Relaxed structures: Pm-3m VRh3(100) on C2221 Y3TaO7(010)

4 cells of VRh3(100) on 1 of Y3TaO7(010), with [001] along [001]; the film is strained by −1.2% and −1.5% in the plane and +1.3% along its normal. The learned potential PET-MAD placed the film on the substrate, for up to three pairs of terminations. DFT then relaxed up to 6 Å on each side of the interface, with the rest of the substrate held and the rest of the film rigid, and the same atoms of each slab alone.

The interface (56 O, 48 Rh, 8 Ta, 16 V and 24 Y atoms), relaxed in r2SCAN+rVV10:
152
Lattice="7.4245 0 0 0 7.4513 0 0 0 51.2" pbc="T T F"
O 1.857 7.445 6.879
Y 1.898 1.614 8.158
Y 1.816 5.825 8.161
O 1.857 3.72 8.907
O 3.884 1.573 9.206
O 7.311 1.581 9.166
O 3.827 5.861 9.171
O 7.254 5.867 9.214
O 1.857 7.448 9.783
Ta 3.769 0.025 10.345
Ta 7.372 7.423 10.345
Y 0.109 3.518 10.428
Y 3.6 3.925 10.434
O 5.569 7.449 11.114
O 5.569 3.727 11.523
O 0.178 1.525 11.719
O 3.531 5.932 11.724
O 3.42 1.295 11.806
O 1.853 3.727 11.786
O 0.297 6.171 11.816
Y 5.521 1.727 12.821
Y 5.618 5.725 12.82
Y 1.804 1.944 13.187
Y 1.91 5.505 13.191
O 5.568 0 14.188
O 1.856 0 14.29
O 7.117 2.353 14.306
O 4.02 5.098 14.306
O 3.9 2.202 14.353
O 7.236 5.249 14.353
O 1.856 3.726 14.936
Y 3.712 0.195 15.641
Ta 0 3.718 15.641
Ta 3.712 3.733 15.641
Y 0 7.256 15.641
O 5.568 3.726 16.345
O 3.524 2.202 16.929
O 0.188 5.249 16.929
O 5.568 0 16.992
O 0.308 2.353 16.976
O 3.405 5.098 16.976
O 1.856 0 17.093
Y 5.622 1.991 18.073
Y 5.515 5.46 18.073
Y 1.91 1.735 18.442
Y 1.802 5.716 18.442
O 5.568 3.726 19.422
O 4.02 1.372 19.539
O 1.856 3.726 19.523
O 7.117 6.079 19.539
O 7.236 1.524 19.586
O 3.9 5.928 19.586
O 1.856 0 20.17
Ta 3.712 0.008 20.874
Y 0 3.531 20.874
Y 3.712 3.921 20.874
Ta 0 7.444 20.874
O 5.568 0 21.579
O 3.405 1.372 22.209
O 0.188 1.524 22.162
O 5.568 3.726 22.225
O 3.524 5.928 22.162
O 0.308 6.079 22.209
O 1.856 3.726 22.327
Y 5.517 1.778 23.289
Y 5.634 5.671 23.303
Y 1.806 2.01 23.693
Y 1.917 5.439 23.697
O 7.115 2.519 24.649
O 5.597 0.009 24.668
O 4.038 5.011 24.731
O 3.905 2.206 24.786
O 7.26 5.234 24.778
O 1.876 7.449 24.93
O 1.875 3.715 25.475
Y 3.841 0.227 26.011
Y 7.348 7.22 26.04
Ta 0.036 3.694 26.164
Ta 3.699 3.743 26.195
O 5.591 3.713 26.841
O 0.165 2.057 27.209
O 3.666 2.103 27.345
O 0.117 5.337 27.312
O 3.566 5.259 27.354
O 5.586 7.416 27.46
Y 5.662 1.935 28.361
Y 5.546 5.461 28.385
O 6.552 3.709 29.515
Rh 0.714 1.547 31.029
Rh 0.716 5.861 31.024
Rh 4.365 1.761 31.141
V 6.118 3.701 31.175
Rh 4.36 5.643 31.15
V 2.501 7.426 31.308
V 2.581 3.705 31.37
V 6.183 7.431 31.391
Rh 0.639 3.702 32.805
Rh 2.488 1.849 33.039
Rh 6.23 1.851 33.025
Rh 4.347 3.702 33.017
Rh 2.486 5.556 33.042
Rh 6.231 5.554 33.024
Rh 0.659 7.428 33.135
Rh 4.35 7.429 33.118
Rh 0.637 1.876 34.948
Rh 0.637 5.529 34.949
Rh 4.365 1.863 34.963
V 2.5 3.702 35.005
V 6.227 3.703 35.04
Rh 4.365 5.543 34.963
V 2.505 7.428 35.044
V 6.216 7.428 34.999
Rh 2.504 1.84 36.866
Rh 6.216 1.84 36.866
Rh 0.648 3.703 36.866
Rh 4.36 3.703 36.866
Rh 2.504 5.566 36.866
Rh 6.216 5.566 36.866
Rh 0.648 7.428 36.866
Rh 4.36 7.428 36.866
Rh 0.648 1.84 38.775
Rh 4.36 1.84 38.775
V 2.504 3.703 38.775
V 6.216 3.703 38.775
Rh 0.648 5.566 38.775
Rh 4.36 5.566 38.775
V 2.504 7.428 38.775
V 6.216 7.428 38.775
Rh 2.504 1.84 40.643
Rh 6.216 1.84 40.643
Rh 0.647 3.703 40.641
Rh 4.359 3.703 40.641
Rh 2.504 5.565 40.643
Rh 6.216 5.565 40.643
Rh 0.647 7.428 40.641
Rh 4.359 7.428 40.641
Rh 0.645 1.84 42.544
Rh 4.357 1.84 42.544
Rh 0.645 5.566 42.544
Rh 4.357 5.566 42.544
V 2.507 3.704 42.624
V 6.219 3.704 42.624
V 2.507 7.429 42.624
V 6.219 7.429 42.624
Rh 0.65 3.703 44.348
Rh 4.363 3.703 44.348
Rh 0.65 7.428 44.348
Rh 4.363 7.428 44.348
Rh 2.505 1.841 44.351
Rh 6.218 1.841 44.351
Rh 2.505 5.567 44.351
Rh 6.218 5.567 44.351

The strained slab of Pm-3m VRh3(100) alone (48 Rh and 16 V atoms), relaxed in r2SCAN+rVV10:
64
Lattice="7.4245 0 0 0 7.4513 0 0 0 26.88" pbc="T T F"
Rh 0.739 1.847 6.798
Rh 4.444 1.834 6.798
Rh 0.732 5.562 6.798
Rh 4.451 5.575 6.798
V 2.6 3.698 7.065
V 6.315 3.7 7.064
V 2.603 7.425 7.064
V 6.312 7.424 7.065
Rh 2.597 1.839 8.719
Rh 6.309 1.838 8.718
Rh 0.741 3.701 8.721
Rh 4.453 3.701 8.716
Rh 2.597 5.564 8.718
Rh 6.309 5.564 8.72
Rh 0.741 7.427 8.718
Rh 4.453 7.427 8.723
Rh 0.742 1.838 10.661
Rh 4.454 1.839 10.662
V 2.599 3.702 10.737
V 6.31 3.7 10.737
Rh 0.742 5.564 10.662
Rh 4.454 5.563 10.662
V 2.598 7.426 10.737
V 6.312 7.428 10.737
Rh 2.598 1.838 12.568
Rh 6.31 1.838 12.568
Rh 0.742 3.701 12.568
Rh 4.454 3.701 12.568
Rh 2.598 5.564 12.568
Rh 6.31 5.564 12.568
Rh 0.742 7.427 12.568
Rh 4.454 7.427 12.568
Rh 0.742 1.838 14.476
Rh 4.454 1.838 14.476
V 2.598 3.701 14.476
V 6.31 3.701 14.476
Rh 0.742 5.564 14.476
Rh 4.454 5.564 14.476
V 2.598 7.427 14.476
V 6.31 7.427 14.476
Rh 2.598 1.838 16.345
Rh 6.31 1.838 16.345
Rh 0.741 3.701 16.343
Rh 4.453 3.701 16.343
Rh 2.598 5.564 16.345
Rh 6.31 5.564 16.345
Rh 0.741 7.427 16.343
Rh 4.453 7.427 16.343
Rh 0.739 1.838 18.246
Rh 4.452 1.838 18.246
Rh 0.739 5.564 18.246
Rh 4.452 5.564 18.246
V 2.601 3.702 18.326
V 6.313 3.702 18.326
V 2.601 7.428 18.326
V 6.313 7.428 18.326
Rh 0.744 3.701 20.05
Rh 4.457 3.701 20.05
Rh 0.744 7.427 20.05
Rh 4.457 7.427 20.05
Rh 2.599 1.84 20.053
Rh 6.312 1.84 20.053
Rh 2.599 5.566 20.053
Rh 6.312 5.566 20.053

The interface (56 O, 48 Rh, 8 Ta, 16 V and 24 Y atoms), relaxed in r2SCAN+rVV10:
152
Lattice="7.4245 0 0 0 7.4513 0 0 0 51.2" pbc="T T F"
O 1.857 7.445 6.852
Y 1.898 1.614 8.131
Y 1.816 5.825 8.133
O 1.857 3.72 8.879
O 7.311 1.581 9.139
O 3.827 5.861 9.144
O 3.884 1.573 9.179
O 7.254 5.867 9.187
O 1.857 7.448 9.755
Ta 3.769 0.025 10.318
Ta 7.372 7.423 10.318
Y 0.109 3.518 10.401
Y 3.6 3.925 10.406
O 5.569 7.449 11.087
O 5.569 3.727 11.496
O 0.178 1.525 11.692
O 3.531 5.932 11.697
O 3.42 1.295 11.779
O 1.853 3.727 11.759
O 0.297 6.171 11.788
Y 5.521 1.727 12.794
Y 5.618 5.725 12.793
Y 1.804 1.944 13.16
Y 1.91 5.505 13.164
O 5.568 0 14.161
O 1.856 0 14.262
O 3.9 2.202 14.325
O 7.117 2.353 14.278
O 4.02 5.098 14.278
O 7.236 5.249 14.325
O 1.856 3.726 14.909
Y 3.712 0.195 15.613
Ta 0 3.718 15.613
Ta 3.712 3.733 15.613
Y 0 7.256 15.613
O 5.568 3.726 16.318
O 3.524 2.202 16.901
O 0.308 2.353 16.948
O 3.405 5.098 16.948
O 0.188 5.249 16.901
O 5.568 0 16.965
O 1.856 0 17.066
Y 5.622 1.991 18.046
Y 5.515 5.46 18.046
Y 1.91 1.735 18.414
Y 1.802 5.716 18.414
O 5.568 3.726 19.394
O 4.02 1.372 19.512
O 1.856 3.726 19.495
O 7.117 6.079 19.512
O 7.236 1.524 19.559
O 3.9 5.928 19.559
O 1.856 0 20.142
Ta 3.712 0.008 20.847
Y 0 3.531 20.847
Y 3.712 3.921 20.847
Ta 0 7.444 20.847
O 5.568 0 21.551
O 0.188 1.524 22.135
O 3.524 5.928 22.135
O 3.405 1.372 22.182
O 5.568 3.726 22.198
O 0.308 6.079 22.182
O 1.856 3.726 22.299
Y 5.514 1.786 23.285
Y 5.621 5.676 23.256
Y 1.805 2.016 23.672
Y 1.917 5.445 23.664
O 4.032 4.952 24.631
O 5.535 7.442 24.62
O 3.889 2.224 24.759
O 7.124 2.395 24.758
O 7.24 5.25 24.751
O 1.858 0.006 24.898
O 1.855 3.752 25.435
Y 7.304 7.232 25.944
Y 3.807 0.261 26.011
Ta 3.689 3.779 26.148
Ta 0.042 3.729 26.188
O 5.57 3.764 26.792
O 3.566 5.397 27.21
O 3.626 2.151 27.306
O 0.08 5.383 27.312
O 5.59 0.073 27.393
O 0.204 2.285 27.412
Y 5.507 5.551 28.323
Y 5.626 2.022 28.362
O 4.959 3.813 29.631
Rh 2.659 0.569 31.102
Rh 6.379 0.58 31.088
Rh 0.787 2.424 31.084
Rh 4.522 2.436 31.127
Rh 2.656 4.309 31.096
Rh 6.393 4.305 31.076
Rh 0.785 6.186 31.089
Rh 4.54 6.205 31.137
V 2.652 2.427 32.794
V 6.396 2.416 32.846
V 6.403 6.143 32.82
V 2.627 6.17 32.811
Rh 0.815 0.583 32.935
Rh 4.514 0.604 32.93
Rh 0.806 4.304 32.909
Rh 4.499 4.332 32.945
Rh 2.67 0.585 34.837
Rh 6.375 0.594 34.822
Rh 0.811 2.45 34.825
Rh 4.519 2.447 34.834
Rh 2.671 4.312 34.846
Rh 6.377 4.313 34.821
Rh 0.808 6.162 34.822
Rh 4.528 6.168 34.848
Rh 0.812 0.579 36.711
Rh 4.525 0.579 36.711
V 2.668 2.442 36.711
V 6.381 2.442 36.711
Rh 0.812 4.305 36.711
Rh 4.525 4.305 36.711
V 2.668 6.168 36.711
V 6.381 6.168 36.711
Rh 2.668 0.579 38.619
Rh 6.381 0.579 38.619
Rh 0.812 2.442 38.619
Rh 4.525 2.442 38.619
Rh 2.668 4.305 38.619
Rh 6.381 4.305 38.619
Rh 0.812 6.168 38.619
Rh 4.525 6.168 38.619
V 2.669 2.442 40.447
V 6.381 2.442 40.447
V 2.669 6.168 40.447
V 6.381 6.168 40.447
Rh 0.81 0.578 40.521
Rh 4.523 0.578 40.521
Rh 0.81 4.303 40.521
Rh 4.523 4.303 40.521
Rh 2.666 0.577 42.44
Rh 6.379 0.577 42.44
Rh 0.81 2.441 42.437
Rh 4.522 2.441 42.437
Rh 2.666 4.303 42.44
Rh 6.379 4.303 42.44
Rh 0.81 6.167 42.437
Rh 4.522 6.167 42.437
V 2.673 2.441 44.167
V 6.386 2.441 44.167
V 2.673 6.167 44.167
V 6.386 6.167 44.167
Rh 0.807 0.578 44.357
Rh 4.519 0.578 44.357
Rh 0.807 4.304 44.357
Rh 4.519 4.304 44.357

The strained slab of Pm-3m VRh3(100) alone (48 Rh and 16 V atoms), relaxed in r2SCAN+rVV10:
64
Lattice="7.4245 0 0 0 7.4513 0 0 0 26.88" pbc="T T F"
Rh 2.673 0.625 6.796
Rh 6.386 0.625 6.796
Rh 0.817 2.488 6.798
Rh 4.53 2.488 6.798
Rh 2.673 4.351 6.796
Rh 6.386 4.351 6.796
Rh 0.817 6.214 6.798
Rh 4.53 6.214 6.798
V 2.674 2.488 8.52
V 6.386 2.488 8.52
V 2.674 6.213 8.52
V 6.386 6.213 8.52
Rh 0.816 0.625 8.622
Rh 4.529 0.625 8.622
Rh 0.816 4.351 8.622
Rh 4.529 4.351 8.622
Rh 2.673 0.625 10.518
Rh 6.385 0.625 10.518
Rh 0.816 2.488 10.519
Rh 4.529 2.488 10.519
Rh 2.673 4.351 10.518
Rh 6.385 4.351 10.518
Rh 0.816 6.214 10.519
Rh 4.529 6.214 10.519
Rh 0.817 0.625 12.404
Rh 4.529 0.625 12.404
V 2.673 2.488 12.404
V 6.385 2.488 12.404
Rh 0.817 4.351 12.404
Rh 4.529 4.351 12.404
V 2.673 6.214 12.404
V 6.385 6.214 12.404
Rh 2.673 0.625 14.312
Rh 6.385 0.625 14.312
Rh 0.817 2.488 14.312
Rh 4.529 2.488 14.312
Rh 2.673 4.351 14.312
Rh 6.385 4.351 14.312
Rh 0.817 6.214 14.312
Rh 4.529 6.214 14.312
V 2.674 2.488 16.14
V 6.386 2.488 16.14
V 2.674 6.214 16.14
V 6.386 6.214 16.14
Rh 0.815 0.624 16.215
Rh 4.527 0.624 16.215
Rh 0.815 4.35 16.215
Rh 4.527 4.35 16.215
Rh 2.671 0.623 18.133
Rh 6.383 0.623 18.133
Rh 0.814 2.487 18.13
Rh 4.526 2.487 18.13
Rh 2.671 4.349 18.133
Rh 6.383 4.349 18.133
Rh 0.814 6.213 18.13
Rh 4.526 6.213 18.13
V 2.678 2.488 19.86
V 6.39 2.488 19.86
V 2.678 6.213 19.86
V 6.39 6.213 19.86
Rh 0.811 0.624 20.05
Rh 4.524 0.624 20.05
Rh 0.811 4.35 20.05
Rh 4.524 4.35 20.05
